Relaxed surfaces of Bi3Ga5O12 (Ia-3d)

Miller indices refer to the conventional cell with roughly a = 12.5 Å. A slab's termination, or an adsorbate's site, needn't be the most stable one. Unless it was free, the lattice is the bulk crystal's, which may come from another functional.

A (411) slab (48 Bi, 80 Ga and 192 O atoms), relaxed in r2SCAN with the first 124 atoms held:
320
Lattice="17.7255 0 0 -8.8627 18.8007 0 0 0 27.1917" pbc="T T F"
O 11.528 2.458 11.273
O -0.181 7.24 11.411
O 3.577 9.891 11.403
O 7.277 18.517 11.4
Ga 7.755 2.089 11.555
Bi 16.618 2.089 11.555
O 8.131 7.759 11.595
O -3.397 9.636 11.584
Ga -3.324 11.489 11.555
Bi 5.539 11.489 11.555
O 2.846 4.324 11.661
O 0.854 10.739 11.703
O -5.163 17.5 11.715
O 7.097 13.469 11.842
O 9.898 14.243 11.845
Ga 4.431 3.133 11.924
Ga 13.294 3.133 11.924
Ga 0 12.534 11.924
Ga 8.863 12.534 11.924
O 4.251 18.019 11.899
O 13.475 7.049 11.95
O 7.828 10.824 12.004
O 10.629 11.599 12.007
O 5.163 7.568 12.134
O -0.854 14.329 12.146
O 6.017 1.943 12.187
Ga 1.108 4.178 12.294
Bi 9.971 4.178 12.294
Bi -5.539 13.578 12.294
Ga 3.324 13.578 12.294
O 3.397 15.432 12.265
O -8.131 17.309 12.254
O 10.448 6.551 12.449
O -3.577 15.176 12.446
O 0.181 17.828 12.438
O 15.06 3.809 12.576
Bi 2.216 0.522 12.663
Bi 11.078 0.522 12.663
Ga 2.216 9.923 12.663
Ga 11.078 9.923 12.663
O 6.197 16.036 12.75
O 9.043 2.017 12.888
O 5.285 4.669 12.88
O 1.585 13.294 12.877
Bi 3.324 6.267 13.032
Ga 12.186 6.267 13.032
Bi 1.108 15.667 13.032
Ga 9.971 15.667 13.032
O 0.731 2.536 13.072
O 12.259 4.413 13.061
O -2.846 17.902 13.138
O 8.009 5.517 13.18
O -3.7 12.277 13.192
O 1.766 8.246 13.319
O -1.035 9.021 13.322
O 13.113 1.826 13.427
Ga 0 7.311 13.402
Ga 8.863 7.311 13.402
O 4.612 12.796 13.376
Ga -4.431 16.712 13.402
Ga 4.431 16.712 13.402
O 1.035 5.602 13.481
O -1.766 6.376 13.484
O 3.7 2.345 13.611
O 9.717 9.106 13.623
O 5.466 10.21 13.742
O -0.731 12.087 13.731
O -6.017 15.521 13.665
Bi -3.324 8.356 13.771
Ga 5.539 8.356 13.771
Ga -1.108 17.756 13.771
Bi 7.755 17.756 13.771
O 16.14 1.328 13.926
O 12.44 9.954 13.923
O 8.682 12.606 13.915
Ga -2.216 4.7 14.14
Ga 6.647 4.7 14.14
Bi -2.216 14.101 14.14
Bi 6.647 14.101 14.14
O 2.665 17.387 14.053
O 2.665 10.814 14.227
O 7.277 8.072 14.354
O 8.682 15.595 14.365
O -5.285 18.247 14.357
Bi 5.539 1.044 14.509
Ga 14.402 1.044 14.509
Ga -1.108 10.445 14.509
Bi 7.755 10.445 14.509
O -0.731 16.114 14.549
O 5.466 17.991 14.538
O 11.709 12.68 14.616
O 0.854 0.294 14.657
O 12.563 7.055 14.669
O 7.097 3.024 14.796
O 9.898 3.799 14.799
Ga 0 2.089 14.879
Ga 8.863 2.089 14.879
O 4.251 7.574 14.853
Ga -4.431 11.489 14.879
Ga 4.431 11.489 14.879
O 4.612 15.405 14.905
O 7.828 0.379 14.958
O 10.629 1.154 14.961
O -0.854 3.884 15.1
O -2.846 10.299 15.142
O -3.7 15.924 15.088
Ga 3.324 3.133 15.248
Bi 12.186 3.133 15.248
O 3.397 4.987 15.219
O 9.594 6.864 15.209
Bi 1.108 12.534 15.248
Ga 9.971 12.534 15.248
O 14.148 4.732 15.4
O 0.181 7.383 15.392
O 1.585 14.907 15.403
O 6.197 12.165 15.53
Bi 2.216 8.878 15.617
Bi 11.078 8.878 15.617
Ga -6.647 18.278 15.617
Ga 2.216 18.278 15.617
O 6.197 5.591 15.704
O 1.585 2.85 15.832
O 0.181 10.373 15.842
O -3.577 13.025 15.834
O 15.171 1.381 6.958
O 6.587 7.912 7.226
O 5.246 4.869 7.685
Bi 5.842 9.804 7.717
O 7.602 10.982 7.701
O 12.495 4.215 7.764
O -3.593 12.387 7.933
Ga 16.491 1.062 8.047
O 7.607 3.384 8.003
Bi 8.076 1.221 8.071
Ga 6.341 6.37 8.078
O 3.578 12.014 8.147
O 7.987 14.216 8.062
O -0.297 14.83 8.207
Bi -1.749 16.354 8.243
Bi 13.993 2.791 8.312
Bi 6.78 16.487 8.325
Ga -3.572 10.638 8.388
O 11.375 13.037 8.481
O -0.194 17.734 8.525
O 12.601 1.301 8.615
O 5.82 1.503 8.638
Ga 5.857 3.352 8.582
Ga 7.526 12.521 8.608
O 8.152 18.22 8.611
O -1.466 5.278 8.682
Ga -1.275 7.049 8.695
O -1.845 10.327 8.718
O 1.886 3.263 8.814
O 3.698 9.118 8.846
Bi -1.303 12.682 8.795
O 9.722 2.379 8.868
O 0.077 8.241 8.949
O 12.857 9.592 8.918
O 2.859 14.728 8.889
O 1.179 5.725 8.953
O -4.244 17.456 9.04
O -0.717 2.448 9.101
Ga 0.108 4.192 9.114
O 7.846 5.84 9.095
Ga -4.611 13.452 9.131
Ga 8.864 4.153 9.158
Ga 4.247 13.413 9.178
Bi 9.867 14.491 9.242
Ga 12.186 5.13 9.264
Bi 3.463 5.203 9.28
O 5.367 17.757 9.3
Bi 2.486 10.762 9.369
Ga 1.095 14.643 9.406
O 12.226 6.964 9.482
O 5.912 12.508 9.499
Ga 11.17 1.575 9.64
O 5.207 6.787 9.592
Bi 10.822 11.029 9.616
O -2.727 14.224 9.587
O -7.292 16.916 9.586
O -2.646 7.711 9.741
O 9.243 9.466 9.668
Ga 2.073 1.847 9.816
O 10.415 4.913 9.925
O 5.223 15.094 9.869
O 6.096 9.492 10.047
O 8.985 12.458 9.963
Ga 1.117 7.141 10.109
O 0.554 13.02 10.096
Bi 3.44 16.604 10.065
Ga -5.554 16.683 10.071
O 5.113 3.909 10.236
Bi 10.147 7.405 10.177
O -5.366 14.834 10.213
O 7.82 16.085 10.162
O 7.91 0.729 10.294
Ga 13.257 8.349 10.339
Bi 5.401 0.092 10.432
Ga 4.398 8.353 10.429
O -1.699 16.708 10.385
Ga 8.952 17.748 10.395
Ga 0.103 17.781 10.44
O 1.787 18.737 10.419
O 13.466 4.471 10.507
O -4.683 12.172 10.552
O 1.095 16.054 10.637
O 0.916 0.746 10.655
Bi -1.096 9.413 10.73
O 2.825 7.122 10.773
Ga 7.802 9.411 10.764
O 3.583 12.639 10.782
Ga 5.543 18.792 10.807
O 3.544 1.614 10.881
O 14.386 1.83 10.88
O 8.098 3.758 10.879
O -0.17 4.224 11.004
O -1.64 11.911 10.956
Bi -2.487 5.678 11.146
Bi 6.676 5.865 11.138
Ga 6.576 15.112 11.143
O 11.524 8.952 11.169
Ga -2.244 15.12 11.156
Bi 1.009 5.178 15.8
Bi -5.486 14.634 15.822
Ga 9.904 5.233 15.876
Ga 3.304 14.624 15.884
O 9.678 10.863 15.963
O 3.387 12.796 16.032
O 13.965 1.827 16.069
O -2.845 7.48 16.198
O 4.69 2.567 16.327
O -0.94 13.856 16.282
O 7.778 17.323 16.257
Ga 13.276 6.145 16.425
Ga 4.359 6.293 16.428
Ga -0.155 15.648 16.402
Ga 8.836 15.63 16.382
O -7.083 16.649 16.373
O 4.201 10.265 16.525
O 9.853 13.907 16.49
O 7.035 14.742 16.529
Bi 7.575 7.268 16.56
O 12.652 10.603 16.616
Bi 5.609 16.761 16.594
O 0.958 17.408 16.646
O -0.595 1.57 16.736
Ga -1.109 7.34 16.707
Ga -3.326 16.71 16.736
O -3.47 18.565 16.754
O 8.81 2.187 16.876
O 11.474 5.162 16.867
O 7.288 9.653 17.028
O 2.736 0.5 17.112
O 2.51 7.113 17.113
O 3.441 18.346 17.085
Bi 6.655 3.622 17.158
Ga 6.621 13.009 17.164
O -1.589 16.623 17.186
O 5.504 7.561 17.285
O 12.564 7.742 17.275
Ga -2.304 12.959 17.292
Bi 7.703 0.135 17.401
O 8.77 5.276 17.39
Bi 15.675 3.691 17.513
O -0.719 5.701 17.465
Bi -3.475 9.349 17.495
Ga 7.803 18.728 17.511
Ga 5.532 9.349 17.583
O 3.623 15.449 17.579
Ga 13.513 1.044 17.682
Ga 4.499 1.208 17.673
O 9.866 8.778 17.703
Ga -0.117 10.474 17.707
Ga 8.884 10.49 17.696
O -4.655 15.915 17.729
O 11.964 2.27 17.822
O -1.833 11.215 17.777
O 4.782 4.994 17.872
O -0.474 8.563 17.942
O 0.821 12.173 17.914
O 8.045 12.219 17.93
O 6.018 18.565 17.939
Bi 1.207 1.831 18.118
O 13.893 5.062 18.064
O -5.737 12.98 18.133
O 6.274 1.7 18.233
Ga 10.128 2.13 18.22
O 1.78 4.415 18.237
O 0.632 15.382 18.199
O 1.714 9.678 18.304
Ga 11.866 11.142 18.285
O 9.141 15.695 18.294
Bi 3.375 11.101 18.423
Ga 3.485 4.003 18.521
Ga 10.245 5.314 18.535
Ga 1.346 7.853 18.469
O 5.343 13.062 18.498
Bi 1.968 17.336 18.517
Ga 11.354 8.172 18.687
Ga 1.081 13.746 18.682
Ga 3.977 14.122 18.742
Bi -6.877 16.879 18.657
O -8.518 18.638 18.657
O 9.804 0.419 18.846
Bi 9.793 13.49 18.812
O -2.985 13.759 18.782
O 3.551 2.256 18.944
O 14.309 2.294 18.885
O 10.148 11.21 18.873
Ga -4.654 14.382 18.898
Ga 0.277 5.203 19.069
O 12.497 9.623 19.138
O 4.825 9.853 19.163
O 10.261 3.644 19.271
O -0.762 3.742 19.271
Bi 12.827 3.731 19.312
O 10.908 6.637 19.529
O 2.563 13.736 19.747
O -6.156 15.021 19.734
O 0.936 6.714 19.783

A (110) slab (48 Bi, 80 Ga and 192 O atoms), relaxed in r2SCAN with the first 168 atoms held:
320
Lattice="10.8546 0 0 -3.6182 20.4676 0 0 0 32.1855" pbc="T T F"
O 1.217 6.267 11.661
O 4.21 9.084 11.661
O 4.835 16.501 11.661
O -3.026 19.318 11.661
O 4.21 6.338 11.784
O 1.217 9.013 11.784
O 7.828 16.572 11.784
O 4.835 19.247 11.784
Ga 0.905 0.64 12.038
O 2.696 1.117 11.965
O 9.968 4 11.965
Ga 0.905 4.477 12.038
Bi 8.141 5.757 12.038
Bi 8.141 9.594 12.038
Ga 4.523 10.873 12.038
O 6.314 11.35 11.965
O 2.731 14.234 11.965
Ga 4.523 14.711 12.038
Bi 0.905 15.99 12.038
Bi 0.905 19.828 12.038
O -1.217 7.604 12.515
O 6.645 7.746 12.515
O 2.401 17.838 12.515
O -0.592 17.98 12.515
O 8.573 1.748 12.696
O 4.091 3.369 12.696
O 1.336 11.981 12.696
O 7.709 13.603 12.696
Ga 8.141 0 13.146
Bi 6.332 2.558 13.146
Ga 4.523 5.117 13.146
Bi 2.714 7.675 13.146
Ga 0.905 10.234 13.146
Bi -0.905 12.792 13.146
Ga -2.714 15.351 13.146
Bi 6.332 17.909 13.146
O 6.349 0.175 13.595
O 6.314 4.942 13.595
O -0.887 10.409 13.595
O -0.922 15.175 13.595
O 0.473 1.124 13.776
O 1.336 3.993 13.776
O 4.091 11.358 13.776
O 4.955 14.227 13.776
Bi 2.714 1.919 14.254
Bi 9.95 3.198 14.254
O 8.903 5.506 14.327
Ga -0.905 7.036 14.254
Ga 6.332 8.315 14.254
O 7.379 9.845 14.327
Bi 6.332 12.153 14.254
Bi 2.714 13.432 14.254
O 1.667 15.739 14.327
Ga 2.714 17.27 14.254
Ga -0.905 18.549 14.254
O 0.142 20.079 14.327
O 3.476 5.819 14.507
O 1.951 9.532 14.507
O 7.094 16.053 14.507
O 5.57 19.766 14.507
O 0.887 6.734 14.63
O 4.54 8.617 14.63
O 4.505 16.968 14.63
O -2.696 18.85 14.63
O 4.955 1.935 15.181
O 7.709 3.182 15.181
O 8.573 12.169 15.181
O 0.473 13.416 15.181
Ga 0 0 15.361
Ga 5.427 0 15.361
Ga 1.809 5.117 15.361
Ga 7.236 5.117 15.361
Ga -1.809 10.234 15.361
Ga 3.618 10.234 15.361
Ga 0 15.351 15.361
Ga 5.427 15.351 15.361
O 6.764 7.052 15.542
O -1.336 8.299 15.542
O -0.473 17.286 15.542
O 2.282 18.533 15.542
O 9.932 1.617 16.093
O 2.731 3.5 16.093
O 2.696 11.851 16.093
O 6.349 13.734 16.093
O 1.667 0.702 16.216
O 0.142 4.415 16.216
O 5.285 10.936 16.216
O 3.761 14.649 16.216
O 7.094 0.389 16.396
O 5.57 4.728 16.396
O -0.142 10.623 16.396
O -1.667 14.962 16.396
Ga 8.141 1.919 16.469
Ga 4.523 3.198 16.469
Bi 4.523 7.036 16.469
Bi 0.905 8.315 16.469
Ga 0.905 12.153 16.469
Ga 8.141 13.432 16.469
Bi -2.714 17.27 16.469
Bi 4.523 18.549 16.469
O 2.282 6.241 16.947
O 3.146 9.11 16.947
O 5.9 16.475 16.947
O 6.764 19.344 16.947
O 8.159 5.292 17.128
O 8.123 10.059 17.128
O 0.922 15.526 17.128
O 0.887 20.292 17.128
Ga 2.714 0 17.577
Bi 0.905 2.558 17.577
Ga -0.905 5.117 17.577
Bi 8.141 7.675 17.577
Ga 6.332 10.234 17.577
Bi 4.523 12.792 17.577
Ga 2.714 15.351 17.577
Bi 0.905 17.909 17.577
O -0.473 6.864 18.027
O 5.9 8.486 18.027
O 3.146 17.098 18.027
O -1.336 18.72 18.027
O 7.828 2.488 18.207
O 4.835 2.629 18.207
O 0.592 12.721 18.207
O 8.454 12.863 18.207
Bi 6.332 0.64 18.685
Bi 6.332 4.477 18.685
Ga 2.714 5.757 18.685
Ga 2.714 9.594 18.685
Bi -0.905 10.873 18.685
Bi -0.905 14.711 18.685
Ga 6.332 15.99 18.685
Ga 6.332 19.828 18.685
O 4.505 6.234 18.758
O 0.922 9.117 18.758
O -2.731 16.467 18.758
O 4.54 19.351 18.758
O 2.401 1.221 18.939
O -0.592 3.896 18.939
O 6.019 11.455 18.939
O 3.026 14.13 18.939
O 10.263 1.15 19.062
O 2.401 3.967 19.062
O 3.026 11.384 19.062
O 6.019 14.201 19.062
O 7.094 6.585 19.612
O 9.188 8.766 19.612
O -0.142 16.819 19.612
O 1.951 19 19.612
Ga 3.618 2.558 19.793
Ga 9.045 2.558 19.793
Ga 0 7.675 19.793
Ga 5.427 7.675 19.793
Ga 1.809 12.792 19.793
Ga 7.236 12.792 19.793
Ga -1.809 17.909 19.793
Ga 3.618 17.909 19.793
O 1.667 6.585 19.974
O 3.761 8.766 19.974
O 5.285 16.819 19.974
O 7.379 19 19.974
O 4.835 1.15 20.524
O 7.828 3.967 20.524
O 8.454 11.384 20.524
O 0.592 14.201 20.524
O 7.828 1.221 20.647
O 4.835 3.896 20.647
O 0.592 11.455 20.647
O -2.401 14.13 20.647
O 6.368 7.154 6.944
O -0.868 17.387 6.944
O -0.81 6.989 7.527
O 2.808 17.223 7.527
O 7.588 9.704 7.607
O 0.352 19.938 7.607
O 3.879 5.286 7.68
O 1.345 9.706 7.684
O 7.497 15.52 7.68
O 4.963 19.94 7.684
Bi 8.083 2.33 7.753
Bi 4.576 3.052 7.757
Ga 4.949 6.696 7.819
Bi 0.847 12.564 7.753
Bi 8.195 13.286 7.757
Ga -2.287 16.929 7.819
O 6.091 1.44 8.088
O 6.677 3.978 8.054
O -1.146 11.674 8.088
O -0.56 14.211 8.054
Ga 0.223 8.377 8.153
Ga 3.841 18.611 8.153
Bi 7.865 7.765 8.333
Bi 0.629 17.998 8.333
O 0.892 0.271 8.392
O 4.51 10.504 8.392
O 1.025 4.871 8.528
O 4.643 15.105 8.528
Ga 2.668 0.001 8.731
Ga -0.673 5.501 8.742
Ga 6.286 10.235 8.731
Ga 2.945 15.735 8.742
Bi 0.865 2.617 9.021
O 9.444 3.708 8.983
Bi 4.483 12.851 9.021
O 2.207 13.941 8.983
O 3.076 1.817 9.158
O 4.21 7.689 9.207
O 6.695 12.051 9.158
O -3.027 17.923 9.207
O 1.34 7.561 9.421
Bi 2.815 9.521 9.412
O 4.958 17.795 9.421
Bi 6.434 19.755 9.412
Ga 6.413 0.689 9.731
O 8.165 1.45 9.733
Bi 2.647 5.788 9.678
O -0.827 9.086 9.732
Ga -0.823 10.923 9.731
O 0.928 11.684 9.733
Bi 6.265 16.022 9.678
O 2.791 19.32 9.732
O 4.647 3.724 9.817
Ga 6.355 4.455 9.829
O 8.265 13.957 9.817
Ga -0.881 14.689 9.829
O 6.456 6.248 10.091
O 6.655 8.998 10.122
O -0.78 16.481 10.091
O -0.581 19.231 10.122
O 9.632 6.358 10.262
O 2.396 16.592 10.262
O -0.119 1.619 10.782
O 1.935 3.555 10.8
O 3.5 11.853 10.782
O 5.554 13.789 10.8
Ga 3.635 2.519 10.957
Ga 9.042 2.61 10.994
Ga 0.048 7.654 10.999
Ga 5.399 7.695 10.952
Ga 1.806 12.844 10.994
Ga 7.253 12.753 10.957
Ga -1.837 17.929 10.952
Ga 3.666 17.888 10.999
O 5.319 1.355 11.082
O -1.917 11.588 11.082
O 7.376 3.668 11.15
O 0.14 13.902 11.15
Ga 8.242 5.769 20.826
O -0.852 6.207 20.767
Ga 1.005 16.003 20.826
O 2.766 16.44 20.767
Bi 0.92 0.742 20.851
Bi 0.767 4.525 20.862
O 6.325 9.039 20.946
Ga 8.111 9.577 20.879
Bi 4.538 10.976 20.851
Bi 4.386 14.758 20.862
O -0.911 19.273 20.946
Ga 0.875 19.811 20.879
O 10.258 2.564 21.385
O 3.022 12.798 21.385
O 2.499 2.416 21.45
O 6.117 12.649 21.45
O 5.009 6.885 21.614
O -2.228 17.119 21.614
O 0.413 8.446 21.674
O 4.032 18.68 21.674
Ga 0.963 10.206 21.924
Ga 4.582 20.44 21.924
Ga 4.559 5.1 21.966
Ga -2.677 15.334 21.966
Bi 6.213 2.337 22.11
Bi -1.024 12.571 22.11
Bi 2.721 7.613 22.197
Bi 6.339 17.847 22.197
O 2.774 5.275 22.288
O 2.738 10.093 22.274
O 6.392 15.509 22.288
O 6.356 20.327 22.274
O 7.801 6.28 22.59
O 8.48 9.038 22.57
O 0.565 16.513 22.59
O 1.244 19.272 22.57
Bi 6.168 8.296 23.066
Bi -1.068 18.53 23.066
O 7.12 0.645 23.222
O 0.022 4.528 23.212
O -0.117 10.879 23.222
O 3.64 14.761 23.212
O 1.956 0.349 23.282
Ga 2.875 2.023 23.287
Ga 9.963 2.909 23.27
O 5.574 10.582 23.282
Ga 6.493 12.257 23.287
Ga 2.727 13.143 23.27
O 5.541 4.534 23.413
Ga 7.298 4.799 23.436
Bi -0.651 7.284 23.426
O -1.695 14.768 23.413
Ga 0.061 15.033 23.436
Bi 2.968 17.518 23.426
O 4.638 1.475 23.593
O 8.186 3.306 23.599
O 8.257 11.709 23.593
O 0.949 13.54 23.599
Ga 0.155 0.072 23.877
Ga 1.745 4.898 23.863
O 4.075 8.484 23.897
Ga -1.663 10.143 23.931
Ga 3.773 10.306 23.877
Ga 5.363 15.132 23.863
O -3.162 18.717 23.897
Ga 1.955 20.376 23.931
O 1.437 6.75 24.008
O 5.056 16.983 24.008
O 2.457 3.36 24.422
O 6.075 13.594 24.422
O 10.457 1.646 24.457
O 3.221 11.88 24.457
O -1.108 8.743 24.91
O 2.511 18.976 24.91

A (210) slab (48 Bi, 80 Ga and 192 O atoms), relaxed in r2SCAN with the first 120 atoms held:
320
Lattice="12.5338 0 0 0 28.0264 0 0 0 25.7629" pbc="T T F"
O 8.755 7.978 11.013
O 10.045 21.991 11.013
O 5.622 6.086 11.064
O 7.548 10.446 11.091
O 0.645 20.099 11.064
O 11.253 24.459 11.091
O 0.645 6.782 11.412
O 5.622 20.795 11.412
O 12.145 1.369 11.498
Bi 1.567 2.803 11.494
Ga 4.7 2.803 11.494
Bi 7.834 2.803 11.494
Ga 10.967 2.803 11.494
O 12.145 4.237 11.49
Bi 3.133 6.306 11.494
Ga 9.4 6.306 11.494
Ga 3.133 9.809 11.494
Ga 9.4 9.809 11.494
Bi 3.133 13.313 11.494
Ga 9.4 13.313 11.494
O 6.656 15.382 11.498
Ga 1.567 16.816 11.494
Bi 4.7 16.816 11.494
Ga 7.834 16.816 11.494
Bi 10.967 16.816 11.494
O 6.656 18.25 11.49
Bi 3.133 20.319 11.494
Ga 9.4 20.319 11.494
Ga 3.133 23.822 11.494
Ga 9.4 23.822 11.494
Bi 3.133 27.326 11.494
Ga 9.4 27.326 11.494
O 5.622 12.836 11.575
O 0.645 26.85 11.575
O 11.253 9.173 11.896
O 0.645 13.533 11.924
O 7.548 23.186 11.896
O 5.622 27.546 11.924
O 10.045 11.64 11.974
O 8.755 25.654 11.974
O 4.986 9.869 12.245
Bi 0 11.211 12.194
Ga 6.267 11.211 12.194
O 1.281 23.882 12.245
Ga 0 25.224 12.194
Bi 6.267 25.224 12.194
O 8.12 5.203 12.258
O 10.681 19.216 12.258
O 3.523 1.653 12.351
O 2.744 15.666 12.351
O 5.878 3.66 12.643
O 0.389 17.673 12.643
O 2.489 11.292 12.67
O 3.778 25.306 12.67
O 10.681 6.356 12.835
O 8.12 20.369 12.835
O 9.79 2.807 12.928
Ga 0 5.605 12.895
Ga 6.267 5.605 12.895
O 2.744 8.404 12.862
O 9.011 16.82 12.928
Ga 0 19.619 12.895
Ga 6.267 19.619 12.895
O 3.523 22.417 12.862
O 1.853 4.854 12.955
O 4.414 18.868 12.955
O 6.656 7.551 13.147
O 8.755 13.931 13.12
O 12.145 21.564 13.147
O 10.045 27.945 13.12
O 9.011 9.557 13.439
O 9.79 23.571 13.439
O 7.548 1.342 13.545
O 4.414 6.008 13.532
O 11.253 15.355 13.545
O 1.853 20.021 13.532
Bi 0 0 13.596
Ga 6.267 0 13.596
Ga 0 14.013 13.596
Bi 6.267 14.013 13.596
O 3.778 13.583 13.816
O 2.489 27.597 13.816
O 1.281 2.038 13.894
O 6.912 11.691 13.866
O 4.986 16.051 13.894
O 11.889 25.704 13.866
O 11.889 12.387 14.215
O 6.912 26.401 14.215
Ga 3.133 1.401 14.296
Ga 9.4 1.401 14.296
Ga 3.133 4.905 14.296
Bi 9.4 4.905 14.296
O 0.389 6.974 14.3
Ga 1.567 8.408 14.296
Bi 4.7 8.408 14.296
Ga 7.834 8.408 14.296
Bi 10.967 8.408 14.296
O 0.389 9.842 14.292
Ga 3.133 11.911 14.296
Bi 9.4 11.911 14.296
Ga 3.133 15.415 14.296
Ga 9.4 15.415 14.296
Ga 3.133 18.918 14.296
Bi 9.4 18.918 14.296
O 5.878 20.987 14.3
Bi 1.567 22.421 14.296
Ga 4.7 22.421 14.296
Bi 7.834 22.421 14.296
Ga 10.967 22.421 14.296
O 5.878 23.855 14.292
Ga 3.133 25.924 14.296
Bi 9.4 25.924 14.296
O 11.889 4.429 14.378
O 6.912 18.442 14.378
O 4.986 0.765 14.699
O 6.912 5.125 14.726
O 1.281 14.778 14.699
O 11.889 19.138 14.726
O 3.778 3.233 14.777
O 2.489 17.246 14.777
O 4.698 7.666 7.303
O 1.569 21.679 7.303
O 7.917 9.079 7.358
O 3.567 11.809 7.383
O 10.883 23.092 7.358
O 2.7 25.822 7.383
O 8.613 2.885 7.548
O 11.935 10.316 7.472
O 10.188 16.898 7.548
O 6.866 24.329 7.472
Ga 6.238 8.436 7.709
Ga 0.028 22.449 7.709
O 2.072 8.857 7.82
O 4.195 22.87 7.82
O 3.53 2.546 7.944
Bi 6.474 2.721 7.927
O 2.737 16.559 7.944
Bi 12.326 16.734 7.927
O 11.22 4.107 8.039
Ga 0.337 8.93 8.029
O 7.581 18.12 8.039
Ga 5.93 22.943 8.029
O 9.768 12.444 8.051
O 9.033 26.457 8.051
O 6.99 0.61 8.324
Ga 12.347 2.718 8.347
O 11.811 14.624 8.324
Ga 6.454 16.731 8.347
O 5.068 4.69 8.369
O 1.199 18.703 8.369
Bi 9.181 0.575 8.53
O 11.916 1.062 8.537
Ga 3.341 7.685 8.497
Bi 1.844 11.542 8.478
Bi 9.619 14.588 8.53
O 6.884 15.076 8.537
Ga 2.926 21.698 8.497
Bi 4.423 25.556 8.478
Bi 9.226 8.003 8.669
Ga 4.715 11.322 8.691
Ga 11.002 11.289 8.717
Bi 9.574 22.017 8.669
Ga 1.552 25.335 8.691
Ga 7.799 25.303 8.717
Ga 3.249 1.068 8.833
Ga 9.428 3.998 8.807
Ga 3.296 4.242 8.784
Ga 3.018 15.081 8.833
Ga 9.373 18.011 8.807
Ga 2.971 18.255 8.784
O 7.094 7.101 8.859
O 5.777 9.842 8.884
Bi 7.816 11.389 8.886
O 5.974 12.604 8.852
O 11.707 21.114 8.859
O 0.49 23.855 8.884
Bi 10.985 25.402 8.886
O 0.293 26.617 8.852
O 2.582 6.013 8.958
O 3.685 20.026 8.958
O 1.21 3.617 9.1
O 5.057 17.63 9.1
O 11.943 7.898 9.174
O 1.874 13.707 9.228
O 6.857 21.911 9.174
O 4.392 27.72 9.228
Ga 6.26 5.536 9.417
Ga 0.007 19.549 9.417
O 7.517 4.171 9.462
Bi 12.367 5.512 9.503
O 11.284 18.184 9.462
Bi 6.434 19.525 9.503
O 9.818 10.012 9.56
O 8.983 24.026 9.56
O 10.007 5.611 9.846
O 8.794 19.625 9.846
O 12.184 12.114 9.87
O 6.617 26.127 9.87
O 1.888 0.822 10.014
O 4.378 14.835 10.014
Ga 6.303 0.016 10.055
Ga 12.504 0.028 10.061
O 9.816 2.7 10.1
O 3.384 11.248 10.071
Ga 6.297 14.041 10.061
Ga 12.497 14.029 10.055
O 8.985 16.714 10.1
O 2.883 25.261 10.071
O 5.761 1.942 10.23
O 8.125 13.237 10.171
O 0.505 15.956 10.23
O 10.676 27.25 10.171
O 3.797 8.275 10.296
O 2.47 22.288 10.296
O 8.198 0.406 10.614
O 10.602 14.42 10.614
O 3.483 3.934 10.667
O 1.296 9.711 10.724
O 2.784 17.947 10.667
O 4.971 23.724 10.724
Ga 0.036 8.41 10.895
Bi 6.184 8.378 10.918
Bi 0.083 22.392 10.918
Ga 6.231 22.424 10.895
O 11.253 1.559 14.983
Ga 0.033 2.805 14.991
O 7.548 15.573 14.983
Ga 6.234 16.818 14.991
O 9.038 7.263 15.091
O 4.299 10.754 15.123
O 9.762 21.276 15.091
O 1.968 24.768 15.123
Bi 6.379 2.736 15.324
Bi 12.422 16.749 15.324
O 8.806 2.954 15.546
O 6.671 9.216 15.464
O 9.767 13.96 15.511
O 9.994 16.967 15.546
O 12.129 23.23 15.464
O 9.033 27.973 15.511
O 2.768 8.423 15.64
O 1.799 12.025 15.574
O 3.499 22.436 15.64
O 4.468 26.038 15.574
O 10.671 10.347 15.764
Ga 6.286 11.243 15.756
Ga 12.51 11.198 15.756
O 5.788 13.103 15.788
O 8.13 24.361 15.764
Ga 6.29 25.211 15.756
Ga 12.515 25.256 15.756
O 0.479 27.116 15.788
O 2.613 5.521 16.007
O 3.654 19.535 16.007
O 2.726 1.187 16.231
O 3.541 15.2 16.231
Bi 0.161 5.616 16.332
O 5.045 7.065 16.288
O 8.143 11.43 16.332
Bi 6.106 19.629 16.332
O 1.222 21.078 16.288
O 10.657 25.443 16.332
Ga 6.229 5.609 16.389
Ga 0.038 19.623 16.389
O 0.923 3.449 16.462
O 5.344 17.462 16.462
O 11.272 7.621 16.667
O 7.529 21.634 16.667
O 10.024 5.245 16.772
O 8.777 19.258 16.772
O 6.719 1.302 16.925
Bi 3.052 3.275 16.935
O 5.383 4.066 16.89
Ga 9.243 10.152 16.905
Bi 1.391 13.83 16.884
O 12.082 15.315 16.925
Bi 3.215 17.288 16.935
O 0.884 18.079 16.89
Ga 9.557 24.166 16.905
Bi 4.876 27.843 16.884
Ga 9.209 6.998 16.987
Ga 3.127 7.196 17.008
O 12.126 12.627 16.962
Ga 9.591 21.011 16.987
Ga 3.14 21.209 17.008
O 6.675 26.641 16.962
Ga 9.672 3.485 17.081
Ga 4.76 13.894 17.137
Ga 10.795 13.954 17.08
Ga 9.129 17.498 17.081
Ga 1.507 27.907 17.137
Ga 8.006 27.967 17.08
O 0.643 10.127 17.211
Bi 3.356 10.663 17.249
O 5.624 24.141 17.211
Bi 2.911 24.677 17.249
O 7.497 6.397 17.437
Ga 0.158 8.482 17.407
O 5.539 10.563 17.426
O 11.303 20.41 17.437
Ga 6.109 22.495 17.407
O 0.728 24.576 17.426
Bi 10.997 0.443 17.478
Bi 7.804 14.457 17.478
O 1.312 7.108 17.702
O 3.444 12.737 17.691
O 4.955 21.122 17.702
O 2.823 26.75 17.691
Bi 6.048 8.461 17.845
O 8.934 8.674 17.798
Bi 0.219 22.474 17.845
O 9.866 22.687 17.798
O 10.606 2.478 18.107
O 8.195 16.491 18.107
O 3.945 8.246 18.289
O 2.322 22.259 18.289
O 0.435 0.594 18.368
O 9.633 13.825 18.436
O 5.832 14.608 18.368
O 9.168 27.838 18.436
